Relaxed structures from a DFT study of HNMe2 adsorbed on bare wurtzite ZnO(10-10)

They can include metastable forms and reference structures, such as a clean host or a free molecule. Learned potentials proposed many of the starting structures, and made any amorphous part.

A slab (C2H7NO64Zn64), relaxed in r2SCAN+rVV10 with the first 64 atoms held:
138
Lattice="12.9027 0 0 0 10.3924 0 0 0 30" pbc="T T F"
O 1.611 1.972 5
O 4.837 1.972 5
O 8.062 1.972 5
O 11.288 1.972 5
O 1.611 7.168 5
O 4.837 7.168 5
O 8.062 7.168 5
O 11.288 7.168 5
Zn 1.607 0.163 5.344
Zn 4.833 0.163 5.344
Zn 8.059 0.163 5.344
Zn 11.284 0.163 5.344
Zn 1.607 5.359 5.344
Zn 4.833 5.359 5.344
Zn 8.059 5.359 5.344
Zn 11.284 5.359 5.344
Zn 3.224 2.578 5.815
Zn 6.45 2.578 5.815
Zn 9.675 2.578 5.815
Zn 12.901 2.578 5.815
Zn 3.224 7.774 5.815
Zn 6.45 7.774 5.815
Zn 9.675 7.774 5.815
Zn 12.901 7.774 5.815
O 3.22 4.541 5.964
O 6.446 4.541 5.964
O 9.671 4.541 5.964
O 12.897 4.541 5.964
O 3.22 9.737 5.964
O 6.446 9.737 5.964
O 9.671 9.737 5.964
O 12.897 9.737 5.964
O 0.003 1.941 7.765
O 3.228 1.941 7.765
O 6.454 1.941 7.765
O 9.68 1.941 7.765
O 0.003 7.137 7.765
O 3.228 7.137 7.765
O 6.454 7.137 7.765
O 9.68 7.137 7.765
Zn -0.001 5.179 7.878
Zn 3.225 5.179 7.878
Zn 6.45 5.179 7.878
Zn 9.676 5.179 7.878
Zn -0.001 10.376 7.878
Zn 3.225 10.376 7.878
Zn 6.45 10.376 7.878
Zn 9.676 10.376 7.878
Zn 1.616 2.556 8.675
Zn 4.841 2.556 8.675
Zn 8.067 2.556 8.675
Zn 11.293 2.556 8.675
Zn 1.616 7.752 8.675
Zn 4.841 7.752 8.675
Zn 8.067 7.752 8.675
Zn 11.293 7.752 8.675
O 1.612 4.53 8.758
O 4.838 4.53 8.758
O 8.064 4.53 8.758
O 11.289 4.53 8.758
O 1.612 9.726 8.758
O 4.838 9.726 8.758
O 8.064 9.726 8.758
O 11.289 9.726 8.758
O 1.615 1.927 10.549
O 4.823 1.939 10.564
O 8.065 1.932 10.56
O 11.306 1.939 10.563
Zn 4.842 5.149 10.641
Zn 11.286 5.149 10.64
Zn 1.614 5.151 10.639
Zn 8.065 5.154 10.643
O 1.615 7.127 10.557
O 4.845 7.126 10.557
O 8.066 7.131 10.562
O 11.286 7.127 10.557
Zn 1.614 10.353 10.633
Zn 4.836 10.361 10.639
Zn 8.065 10.35 10.645
Zn 11.293 10.361 10.638
Zn 6.445 2.578 11.433
Zn 9.685 2.578 11.433
Zn 3.23 7.76 11.436
Zn 6.452 7.782 11.438
Zn 9.679 7.782 11.438
Zn 12.901 7.759 11.436
Zn 0.029 2.589 11.469
Zn 3.198 2.587 11.473
O 3.229 4.548 11.546
O 12.9 4.549 11.545
O 0.004 9.72 11.546
O 3.223 9.722 11.548
O 6.454 4.538 11.556
O 9.675 4.538 11.557
O 6.447 9.741 11.559
O 9.683 9.741 11.559
O 0.015 1.951 13.346
O 6.452 1.948 13.352
O 9.677 1.948 13.352
O 3.209 1.952 13.353
O 0 7.127 13.352
O 3.228 7.125 13.352
O 6.449 7.148 13.354
O 9.683 7.149 13.355
Zn 0.023 5.142 13.497
Zn 3.204 5.141 13.498
Zn 6.446 5.181 13.502
Zn 9.685 5.182 13.502
Zn 0.001 10.39 13.453
Zn 3.228 10.39 13.457
Zn 6.444 10.378 13.509
Zn 9.686 10.378 13.509
Zn 4.822 2.768 13.939
Zn 11.307 2.768 13.938
Zn 8.065 2.778 13.953
Zn 1.614 7.939 13.953
Zn 4.831 7.965 13.962
Zn 8.065 7.965 13.961
Zn 11.3 7.967 13.962
Zn 1.61 2.657 14.321
O 1.613 4.538 14.323
O 4.837 4.572 14.324
O 8.065 4.584 14.319
O 11.293 4.572 14.324
O 1.614 9.752 14.327
O 4.821 9.774 14.332
O 8.066 9.773 14.322
O 11.311 9.776 14.332
H 1.622 0.6 15.688
N 1.587 1.567 16.05
H 12.41 1.352 16.2
H 3.665 1.502 16.321
C 0.334 1.747 16.796
C 2.778 1.822 16.872
H 0.166 2.808 16.994
H 2.857 2.887 17.093
H 0.354 1.206 17.747
H 2.741 1.263 17.813
